Relaxed surfaces of MgBi2O4 (P42/mbc)

Miller indices refer to the conventional cell with roughly a = 8.6 Å, c = 6.1 Å. A slab's termination, or an adsorbate's site, needn't be the most stable one. Unless it was free, the lattice is the bulk crystal's, which may come from another functional.

A (110) slab (16 Bi, 8 Mg and 32 O atoms), relaxed in r2SCAN+rVV10:
56
Lattice="6.1485 0 0 0 12.0003 0 0 0 28.3135" pbc="T T F"
O 1.537 3 7.232
O 4.611 3 7.232
Bi 0 2.031 8.198
Bi 3.074 3.969 8.198
O 3.074 2.719 9.847
O 0 3.281 9.847
Bi 3.074 0.108 10.002
Bi 0 5.892 10.002
O 3.074 7.676 10.77
O 0 10.325 10.77
O 0 7.647 11.116
Mg 1.537 9 11.127
Mg 4.611 9 11.127
O 3.074 10.354 11.116
O 1.556 0.913 11.204
O 4.593 0.913 11.204
Mg 1.537 3 11.204
Mg 4.611 3 11.204
O 1.518 5.087 11.204
O 4.63 5.087 11.204
Bi 3.074 6.146 12.127
Bi 0 11.855 12.127
O 0 2.706 12.606
O 3.074 3.295 12.606
O 1.537 9 13.166
O 4.611 9 13.166
Bi 3.074 1.972 14.135
Bi 0 4.028 14.135
Bi 0 7.973 14.179
Bi 3.074 10.028 14.179
O 1.537 3 15.147
O 4.611 3 15.147
O 3.074 8.706 15.707
O 0 9.295 15.707
Bi 0 0.145 16.186
Bi 3.074 5.855 16.186
O 1.518 6.913 17.11
O 4.63 6.913 17.11
Mg 1.537 9 17.109
Mg 4.611 9 17.109
O 1.556 11.087 17.11
O 4.593 11.087 17.11
O 3.074 1.646 17.197
Mg 1.537 3 17.187
Mg 4.611 3 17.187
O 0 4.354 17.197
O 0 1.675 17.544
O 3.074 4.325 17.544
Bi 0 6.108 18.312
Bi 3.074 11.892 18.312
O 0 8.719 18.467
O 3.074 9.281 18.467
Bi 3.074 8.031 20.115
Bi 0 9.969 20.115
O 1.537 9 21.082
O 4.611 9 21.082

A (201) slab (24 Bi, 12 Mg and 48 O atoms), relaxed in r2SCAN+rVV10 with the first 36 atoms held:
84
Lattice="8.4855 0 0 0 14.9405 0 0 0 26.078" pbc="T T F"
Bi 2.888 1.84 10.722
Bi 1.355 9.31 10.722
O 7.019 7.279 10.959
O 5.709 14.749 10.959
O 1.466 3.083 11.627
O 2.777 10.554 11.627
Bi 7.131 1.052 11.864
Bi 5.598 8.522 11.864
Mg 0 6.446 12.166
Mg 4.243 13.917 12.166
O 7.717 4.5 12.28
O 5.012 11.97 12.28
O 3.043 0.678 12.406
Bi 5.67 4.412 12.408
O 1.199 8.148 12.406
Bi 7.058 11.882 12.408
O 5.709 2.339 12.705
O 7.019 9.809 12.705
O 1.466 5.614 13.373
O 2.777 13.084 13.373
Bi 1.428 3.541 13.67
O 7.286 7.275 13.672
Bi 2.815 11.011 13.67
O 5.442 14.745 13.672
O 3.474 3.453 13.798
O 0.769 10.923 13.798
Mg 4.243 1.506 13.912
Mg 0 8.977 13.912
Bi 2.888 6.901 14.214
Bi 1.355 14.371 14.214
O 5.709 4.869 14.451
O 7.019 12.34 14.451
O 2.777 0.674 15.119
O 1.466 8.144 15.119
Bi 7.131 6.113 15.356
Bi 5.598 13.583 15.356
Bi 0.353 4.514 7.265
Bi 3.89 11.985 7.265
O 1.78 5.943 7.69
O 2.463 13.413 7.69
O 5.199 7.308 8.482
O 7.529 14.779 8.482
O 7.337 5.093 8.624
O 5.392 12.563 8.624
O 0.932 3.159 8.675
O 3.311 10.629 8.675
Bi 7.188 7.195 8.845
Bi 5.54 14.665 8.845
Mg 8.464 1.447 8.949
Mg 4.264 8.917 8.949
Bi 2.683 5.916 9.578
Bi 1.559 13.386 9.578
O 1.454 0.546 9.87
O 2.788 8.016 9.87
O 7.277 2.312 10.242
O 5.451 9.782 10.242
Mg 8.446 3.991 10.43
O 0.841 5.831 10.419
Mg 4.282 11.461 10.43
O 3.402 13.301 10.419
Mg 4.204 3.962 15.648
Mg 0.039 11.432 15.648
O 5.084 2.122 15.659
O 7.644 9.592 15.659
O 3.034 5.641 15.836
O 1.209 13.111 15.836
O 5.697 7.406 16.208
O 7.031 14.877 16.208
Bi 6.926 2.037 16.5
Bi 5.802 9.507 16.5
Mg 4.221 6.506 17.129
Mg 0.022 13.976 17.129
Bi 2.946 0.758 17.233
Bi 1.297 8.228 17.233
O 5.175 4.794 17.403
O 7.554 12.264 17.403
O 3.094 2.86 17.454
O 1.149 10.33 17.454
O 0.956 0.644 17.596
O 3.286 8.115 17.596
O 6.022 2.01 18.388
O 6.706 9.48 18.388
Bi 4.596 3.438 18.813
Bi 8.133 10.909 18.813

A (112) slab (32 Bi, 16 Mg and 64 O atoms), relaxed in r2SCAN+rVV10 with the first 44 atoms held:
112
Lattice="12.0003 0 0 0 13.4838 0 0 0 25.6816" pbc="T T F"
O 8.696 5.637 10.739
O 3.304 12.379 10.739
Bi 10.033 4.251 11.449
Bi 1.968 10.993 11.449
O 0.927 0.835 11.473
Mg 3 0.835 11.473
O 5.074 0.835 11.473
Mg 9 0.835 11.473
Bi 1.968 4.16 11.496
Mg 3 7.576 11.473
O 6.927 7.576 11.473
Mg 9 7.576 11.473
O 11.074 7.576 11.473
Bi 10.033 10.901 11.496
O 3.304 2.774 12.206
O 8.696 9.516 12.206
Bi 6.052 2.454 12.37
O 3 5.731 12.418
Bi 5.949 9.196 12.37
O 9 12.473 12.418
O 10.392 1.806 12.702
O 1.608 8.548 12.702
O 7.608 1.265 12.98
O 4.392 8.007 12.98
Bi 11.949 0.617 13.312
O 9 4.082 13.263
Bi 0.052 7.358 13.312
O 3 10.824 13.263
O 2.696 0.297 13.475
O 9.305 7.039 13.475
O 0.927 2.236 14.209
Mg 3 2.236 14.209
O 5.074 2.236 14.209
Mg 9 2.236 14.209
Bi 4.033 5.561 14.232
Bi 7.968 5.653 14.185
Mg 3 8.978 14.209
O 6.927 8.978 14.209
Mg 9 8.978 14.209
O 11.074 8.978 14.209
Bi 7.968 12.303 14.232
Bi 4.033 12.395 14.185
O 2.696 4.176 14.942
O 9.305 10.918 14.942
Bi 11.38 4.623 7.192
Bi 0.62 11.365 7.192
O 9.643 1.005 7.921
O 2.358 7.747 7.921
O 9.578 4.18 8.071
O 2.423 10.921 8.071
Bi 2.834 2.877 8.17
O 0.802 3.507 8.233
Bi 9.167 9.619 8.17
O 11.198 10.249 8.233
O 11.151 6.258 8.437
O 0.85 13 8.437
O 7.151 6.484 8.495
O 4.849 13.226 8.495
Bi 8.258 2.376 8.552
Bi 3.742 9.118 8.552
Mg 9.053 6.13 8.845
Mg 2.947 12.872 8.845
Mg 2.873 6.22 9.035
Mg 9.128 12.962 9.035
O 2.512 1.361 9.44
O 9.488 8.103 9.44
Bi 11.878 1.072 9.611
O 3.188 4.342 9.592
Bi 0.122 7.814 9.611
O 8.813 11.084 9.592
O 7.634 0.469 9.828
O 4.367 7.211 9.828
Bi 6.169 6.047 10.206
Bi 5.831 12.789 10.206
O 1.542 6.496 10.408
O 10.459 13.238 10.408
O 9.031 2.654 10.495
O 2.97 9.395 10.495
O 8.97 0.417 15.186
O 3.03 7.159 15.186
O 7.542 3.317 15.274
O 4.459 10.059 15.274
Bi 0.169 3.765 15.476
Bi 11.831 10.507 15.476
O 10.367 2.602 15.854
O 1.634 9.343 15.854
Bi 6.122 1.999 16.071
O 9.188 5.471 16.089
Bi 5.878 8.741 16.071
O 2.812 12.212 16.089
O 3.488 1.71 16.242
O 8.512 8.452 16.242
Mg 8.873 3.593 16.647
Mg 3.127 10.335 16.647
Mg 3.053 3.682 16.836
Mg 8.947 10.424 16.836
Bi 9.742 0.695 17.129
Bi 2.258 7.437 17.129
O 1.151 3.329 17.186
O 5.151 3.555 17.245
O 10.849 10.071 17.186
O 6.85 10.297 17.245
O 6.802 6.305 17.448
O 5.198 13.047 17.448
Bi 3.167 0.194 17.512
Bi 8.834 6.936 17.512
O 3.578 5.633 17.611
O 8.423 12.375 17.611
O 8.358 2.066 17.761
O 3.642 8.808 17.761
Bi 5.38 5.189 18.49
Bi 6.62 11.931 18.49

A (111) slab (24 Bi, 12 Mg and 48 O atoms), relaxed in r2SCAN+rVV10 with the first 32 atoms held:
84
Lattice="10.4789 0 0 3.6076 9.8383 0 0 0 27.7782" pbc="T T F"
O 11.14 5.818 11.524
Bi 9.151 1.472 11.705
Bi 4.592 8.126 11.779
O 2.603 3.78 11.96
O 3.721 6.258 12.152
Bi 11.014 7.629 12.481
O 6.039 0.187 12.738
O 2.978 0.95 12.816
Mg 11.209 4.169 12.816
O 8.96 7.388 12.816
Mg 7.773 9.088 12.816
O 6.249 7.652 12.893
Bi 8.027 5.544 13.15
O 8.218 2.08 13.479
O 10.93 2.277 13.671
Bi 6.165 1.906 13.852
Bi 3.97 5.173 13.926
O 9.684 4.802 14.107
O 1.917 4.998 14.3
Bi 2.108 1.535 14.628
O 7.494 9.264 14.885
Mg 9.405 2.909 14.963
O 7.157 6.129 14.963
O 4.096 6.891 15.04
Mg 5.969 7.829 14.963
O 4.782 9.528 14.963
Bi 13.208 9.288 15.297
O 6.414 0.82 15.626
O 7.532 3.299 15.818
Bi 9.151 8.791 15.999
Bi 11.463 5.606 16.073
O 9.474 1.26 16.254
Bi 0.391 0.419 7.539
O 4.547 8.296 7.548
Bi 4.616 2.039 8.052
O 12.402 9.694 8.195
O 6.492 3.184 8.382
O 5.876 0.48 8.52
O 2.512 0.627 8.497
Mg 7.77 1.555 8.724
Mg 4.245 6.828 8.742
O 9.738 2.143 8.814
Bi 11.421 7.954 8.788
Bi 7.065 8.609 8.99
O 4.314 4.947 9.237
O 1.652 3.886 9.394
Bi 10.138 4.113 9.435
O 13.054 7.106 9.659
O 5.592 7.47 10.041
O 4.546 2.295 10.223
Bi 5.877 4.064 10.198
Mg 2.535 5.297 10.613
O 10.8 8.699 10.633
Mg 5.889 0.441 10.701
O 7.377 1.849 10.663
O 7.682 9.417 10.746
Bi 2.45 1.99 10.97
O 9.872 3.408 11.406
O 10.742 3.67 16.373
Bi 7.685 5.089 16.808
O 6.061 7.5 17.033
O 2.758 5.229 17.115
Mg 4.246 6.638 17.077
O 13.421 8.218 17.146
Mg 7.6 1.781 17.165
Bi 4.258 3.015 17.581
O 5.589 4.783 17.555
O 8.151 9.447 17.737
O 11.168 9.811 18.119
Bi 10.476 2.966 18.343
O 8.483 3.192 18.384
O 5.821 2.131 18.541
Bi 6.677 8.308 18.789
Mg 5.891 0.25 19.036
O 10.875 4.935 18.964
Bi 12.8 8.963 18.99
Mg 2.365 5.524 19.054
O 7.623 6.451 19.281
O 4.259 6.599 19.259
O 3.643 3.894 19.396
O 11.819 7.223 19.583
Bi 5.519 5.04 19.726
Bi 9.744 6.659 20.239
O 9.195 8.621 20.23

A (100) slab (16 Bi, 8 Mg and 32 O atoms), relaxed in r2SCAN+rVV10:
56
Lattice="6.1485 0 0 0 8.4855 0 0 0 32.8183" pbc="T T F"
Bi 0 5.572 7.1
O 1.528 6.948 7.128
O 4.621 6.948 7.128
Bi 3.074 6.93 8.481
O 3.074 4.909 8.908
O 0 5.268 9.155
Mg 1.539 4.321 10.081
Mg 4.609 4.321 10.081
O 0 3.084 10.734
O 3.074 3.394 11.132
Bi 3.074 1.354 11.401
Bi 0 7.181 11.447
O 1.518 5.731 11.547
O 4.631 5.731 11.547
O 1.533 1.494 12.811
O 4.615 1.494 12.811
Bi 0 2.927 12.77
Bi 3.074 5.731 12.955
O 3.074 7.764 13.094
O 0 7.361 13.482
Mg 1.526 0.048 14.29
Mg 4.623 0.048 14.29
O 0 1.213 15.098
O 3.074 0.791 15.488
Bi 3.074 2.837 15.672
Bi 0 5.607 15.684
O 1.55 7.017 15.709
O 4.599 7.017 15.709
Bi 0 1.364 17.134
O 1.55 2.775 17.109
O 4.599 2.775 17.109
Bi 3.074 7.079 17.146
O 3.074 5.034 17.33
O 0 5.456 17.721
Mg 1.526 4.291 18.528
Mg 4.623 4.291 18.528
O 0 3.118 19.336
O 3.074 3.521 19.725
Bi 3.074 1.488 19.863
O 1.533 5.737 20.007
O 4.615 5.737 20.007
Bi 0 7.169 20.048
O 1.518 1.488 21.272
O 4.631 1.488 21.272
Bi 0 2.938 21.371
Bi 3.074 5.597 21.417
O 3.074 7.636 21.686
O 0 7.326 22.084
Mg 1.539 0.078 22.737
Mg 4.609 0.078 22.737
O 0 1.026 23.663
O 3.074 0.666 23.91
Bi 3.074 2.688 24.337
Bi 0 1.329 25.718
O 1.528 2.706 25.691
O 4.621 2.706 25.691

A (211) slab (32 Bi, 16 Mg and 64 O atoms), relaxed in r2SCAN+rVV10 with the first 56 atoms held:
112
Lattice="10.4789 0 0 3.2637 13.0828 0 0 0 29.4642" pbc="T T F"
O 2.293 3.793 11.632
O 1.917 0.839 11.752
O 9.336 0.144 12.076
Mg 2.362 5.775 12.31
O 9.85 7.966 12.251
Mg 3.994 12.316 12.31
O 5.353 3.584 12.369
O 2.083 7.843 12.497
Bi 7.796 8.253 12.546
Bi 6.224 1.697 12.63
O 5.518 10.934 12.708
O 2.806 10.71 12.868
Bi 2.167 2.396 13.13
Bi 9.659 4.586 13.077
Bi 11.232 11.048 13.105
Bi 3.739 8.858 13.158
O 10.592 2.734 13.367
O 7.88 2.51 13.527
Bi 7.175 11.747 13.605
Bi 5.602 5.191 13.689
O 11.316 5.601 13.738
Mg 9.405 1.128 13.925
Mg 11.037 7.669 13.925
O 8.046 9.86 13.866
O 3.549 5.478 13.984
O 0.799 0.217 14.159
O 11.482 12.605 14.483
O 11.106 9.651 14.603
O 9.164 7.582 14.861
O 8.789 4.629 14.981
O 5.728 3.933 15.305
Mg 7.601 3.023 15.539
Mg 9.233 9.564 15.539
O 6.242 11.755 15.48
O 12.224 7.373 15.599
O 8.954 11.633 15.727
Bi 4.189 12.043 15.776
O 9.126 1.641 15.938
Bi 2.616 5.487 15.859
O 6.414 1.417 16.097
Bi 4.361 1.754 16.334
Bi 6.052 8.376 16.307
Bi 9.038 6.186 16.359
Bi 10.611 12.647 16.387
O 6.985 6.523 16.596
Bi 10.783 2.454 16.835
O 4.273 6.299 16.756
Bi 12.474 8.98 16.918
O 7.709 9.39 16.967
O 1.175 0.567 17.095
Mg 5.797 4.918 17.154
O 10.42 9.268 17.213
Mg 7.429 11.459 17.154
O 7.67 4.007 17.388
O 4.61 3.312 17.712
O 4.235 0.358 17.833
Bi 5.908 10.342 7.086
O 4.819 12.031 7.577
O 7.797 10.19 8.056
O 5.236 0.254 8.411
O 5.277 9.429 8.811
Bi 3.122 11.547 8.785
O 9.457 0.328 8.967
O 5.985 6.925 9.057
Mg 7.35 8.413 9.209
Mg 5.795 1.893 9.325
O 5.601 3.862 9.253
Bi 8.793 11.574 9.373
O 8.613 6.948 9.723
Bi 4.05 7.483 9.723
Bi 2.783 0.664 9.821
Bi 6.639 5.334 10.239
Bi 10.547 7.634 10.266
O 4.301 11.783 10.392
O 7.044 11.997 10.431
Bi 9.341 1.571 10.634
O 4.32 1.832 10.622
O 11.587 5.983 10.645
O 7.194 1.638 10.711
Mg 4.073 3.784 10.783
Mg 5.748 10.413 10.767
O 7.548 9.441 10.868
O 4.461 5.804 11.043
O 4.684 8.708 11.282
O 5.108 8.525 18.182
O 5.33 11.429 18.421
O 2.243 7.793 18.596
Mg 2.454 0.367 18.681
Mg 4.043 6.821 18.698
O 2.208 2.319 18.842
O 9.812 2.512 18.754
Bi 7.665 2.58 18.83
O 8.683 11.251 18.819
O 2.747 5.237 19.033
O 5.49 5.45 19.072
Bi 9.723 9.6 19.199
Bi 3.152 11.9 19.225
Bi 3.744 3.487 19.644
Bi 5.741 9.75 19.741
O 11.657 10.285 19.742
Mg 0.732 2.258 20.14
Bi 11.477 5.66 20.091
O 0.926 0.289 20.211
Mg 2.441 8.82 20.255
O 3.806 10.309 20.408
O 7.549 3.823 20.497
Bi 6.669 5.686 20.68
O 4.514 7.805 20.653
O 1.291 3.897 21.053
O 1.994 7.044 21.409
O 4.972 5.202 21.887
Bi 3.883 6.891 22.378

A (101) slab (24 Bi, 12 Mg and 48 O atoms), relaxed in r2SCAN+rVV10 with the first 28 atoms held:
84
Lattice="8.4855 0 0 0 10.4789 0 0 0 28.6277" pbc="T T F"
O 7.019 4.065 12.209
O 5.709 9.304 12.209
O 5.442 6.593 12.276
O 7.717 1.005 12.528
Bi 5.67 0.879 12.619
Bi 1.355 6.059 12.662
Mg 0 2.878 13.069
Mg 4.243 8.117 13.069
Bi 5.598 4.936 13.476
Bi 1.428 10.116 13.519
O 3.474 9.99 13.61
O 1.466 1.69 13.929
O 1.199 4.402 13.863
O 2.777 6.93 13.929
O 5.709 0.629 14.698
O 7.019 5.869 14.698
O 7.286 3.157 14.765
O 5.012 8.048 15.018
Bi 7.058 7.922 15.109
Bi 2.888 2.623 15.152
Mg 0 4.681 15.559
Mg 4.243 9.921 15.559
Bi 7.131 1.5 15.966
Bi 2.815 6.68 16.008
O 0.769 6.554 16.1
O 3.043 0.967 16.352
O 1.466 3.494 16.419
O 2.777 8.734 16.419
O 7.549 0.699 7.205
O 4.895 2.795 7.385
Bi 0.475 2.49 7.634
Bi 6.25 7.421 7.612
O 6.499 5.421 7.796
Mg 4.731 4.579 8.091
O 8.223 7.88 8.055
Bi 5.815 1.237 8.27
Mg 0.227 9.833 8.32
O 3.613 6.256 8.458
O 1.637 4.049 8.731
O 2.01 8.87 8.766
O 1.295 1.091 8.893
Bi 1.702 6.742 9.051
O 7.352 2.564 9.214
O 5.703 7.693 9.672
O 7.439 10.139 9.882
O 5.128 4.477 10.063
Bi 7.201 4.543 10.111
Bi 3.155 9.705 10.269
Bi 2.585 3.236 10.409
Mg 4.383 6.326 10.556
Mg 0.09 1.134 10.655
Bi 7.162 8.415 10.979
O 0.737 2.948 11.215
O 3.091 7.85 11.194
O 2.718 5.205 11.281
O 1.509 10.343 11.431
O 6.977 7.695 17.197
O 5.768 2.354 17.346
O 7.749 4.611 17.412
O 5.394 10.188 17.433
Bi 1.324 9.623 17.649
Mg 8.396 6.425 17.972
Mg 4.103 1.233 18.072
Bi 5.9 4.323 18.218
Bi 5.33 8.333 18.358
Bi 1.285 3.016 18.517
O 3.357 3.082 18.565
O 1.047 7.899 18.746
O 2.783 10.345 18.956
O 1.134 4.995 19.413
Bi 6.783 0.817 19.577
O 7.19 6.468 19.734
O 6.848 3.51 19.896
O 6.475 9.168 19.862
O 4.872 1.303 20.17
Mg 8.258 8.205 20.308
Bi 2.671 6.322 20.357
Mg 3.755 2.98 20.537
O 0.263 10.158 20.573
O 1.986 2.138 20.832
Bi 2.236 0.139 21.016
Bi 8.01 5.069 20.994
O 3.59 4.765 21.242
O 0.937 6.86 21.423

A (101) slab (40 Bi, 20 Mg and 80 O atoms), relaxed in r2SCAN+rVV10 with the first 28 atoms held:
140
Lattice="8.4855 0 0 0 10.4789 0 0 0 38.5854" pbc="T T F"
O 5.709 2.433 17.188
O 7.019 7.673 17.188
O 5.442 10.2 17.254
O 7.717 4.612 17.507
Bi 5.67 4.486 17.598
Bi 1.355 9.667 17.641
Mg 4.243 1.246 18.048
Mg 0 6.485 18.048
Bi 1.428 3.245 18.498
Bi 5.598 8.543 18.455
O 3.474 3.119 18.589
O 1.199 8.01 18.842
O 2.777 0.059 18.908
O 1.466 5.298 18.908
O 5.709 4.237 19.677
O 7.286 6.764 19.744
O 7.019 9.476 19.677
O 5.012 1.177 19.996
Bi 7.058 1.051 20.088
Bi 2.888 6.231 20.13
Mg 4.243 3.05 20.537
Mg 0 8.289 20.537
Bi 7.131 5.108 20.944
Bi 2.815 10.288 20.987
O 0.769 10.162 21.078
O 3.043 4.574 21.331
O 2.777 1.862 21.398
O 1.466 7.102 21.398
O 7.685 0.805 7.17
O 5 2.864 7.403
Bi 0.63 2.575 7.626
Bi 6.404 7.472 7.619
O 6.658 5.458 7.823
O 8.364 7.967 7.998
Mg 4.863 4.645 8.104
Bi 5.955 1.303 8.254
Mg 0.34 9.913 8.265
O 3.769 6.306 8.475
O 2.165 9.004 8.616
O 1.722 4.111 8.789
O 1.42 1.167 8.904
Bi 1.88 6.918 9.065
O 7.499 2.643 9.206
O 5.906 7.693 9.687
O 7.536 10.219 9.806
Bi 7.349 4.647 10.048
O 5.284 4.537 10.085
Bi 3.208 9.847 10.205
Bi 2.719 3.259 10.41
Mg 4.511 6.39 10.527
Mg 0.141 1.239 10.629
O 3.11 7.889 10.966
Bi 7.201 8.605 11.042
O 0.906 2.983 11.31
O 2.928 5.171 11.38
O 1.537 10.39 11.392
O 5.559 9.496 12.013
O 7.2 4.224 12.219
O 5.496 6.72 12.285
O 7.654 1.097 12.432
Bi 1.354 5.923 12.568
Bi 5.62 1.025 12.672
Mg 4.265 8.172 13.036
Mg 0.027 2.901 13.12
Bi 5.641 4.942 13.356
Bi 1.426 10.09 13.473
O 3.469 10.024 13.588
O 2.638 7.11 13.77
O 1.267 4.425 13.944
O 1.338 1.619 14.074
O 5.783 0.56 14.693
O 7.279 3.139 14.768
O 6.94 5.832 14.757
O 4.998 8.072 14.967
Bi 2.851 2.601 15.136
Bi 7.053 7.884 15.104
Mg 8.464 4.688 15.577
Mg 4.25 9.923 15.563
Bi 2.784 6.702 15.847
Bi 7.154 1.497 15.993
O 0.744 6.57 16.079
O 3.067 0.962 16.356
O 1.46 3.487 16.423
O 2.765 8.726 16.392
O 7.026 0.808 22.162
O 5.418 3.333 22.229
O 5.72 6.048 22.193
O 7.742 8.205 22.506
Bi 1.332 2.798 22.592
Bi 5.702 8.072 22.738
Mg 4.235 4.851 23.022
Mg 0.022 10.087 23.008
Bi 5.634 1.695 23.449
Bi 1.433 6.891 23.481
O 3.488 6.702 23.619
O 1.207 1.156 23.817
O 1.545 8.942 23.828
O 2.703 3.735 23.892
O 7.148 2.677 24.512
O 7.219 10.349 24.641
O 5.847 7.664 24.816
O 5.017 4.75 24.997
Bi 7.059 4.684 25.112
Bi 2.845 9.832 25.229
Mg 8.458 1.395 25.465
Mg 4.221 6.602 25.549
Bi 2.866 3.27 25.913
Bi 7.131 8.852 26.017
O 0.832 3.198 26.153
O 2.989 8.055 26.3
O 1.286 0.072 26.366
O 2.927 5.279 26.572
O 6.949 4.384 27.194
O 5.558 9.603 27.206
O 7.58 1.312 27.276
Bi 1.284 6.169 27.544
O 5.375 6.885 27.619
Mg 8.344 3.057 27.956
Mg 3.974 8.384 28.058
Bi 5.767 1.037 28.175
Bi 5.277 4.928 28.38
Bi 1.137 10.127 28.537
O 3.201 10.237 28.501
O 0.949 4.555 28.78
O 2.579 7.082 28.899
O 0.986 1.653 29.38
Bi 6.605 7.856 29.521
O 7.066 3.128 29.682
O 6.764 0.185 29.796
O 6.32 5.77 29.969
O 4.716 8.468 30.111
Bi 2.531 2.992 30.331
Mg 8.145 4.862 30.321
Mg 3.623 10.129 30.481
O 0.122 6.807 30.588
O 1.828 9.316 30.763
Bi 7.855 1.72 30.959
Bi 2.081 7.303 30.966
O 3.485 1.431 31.182
O 0.8 3.49 31.416
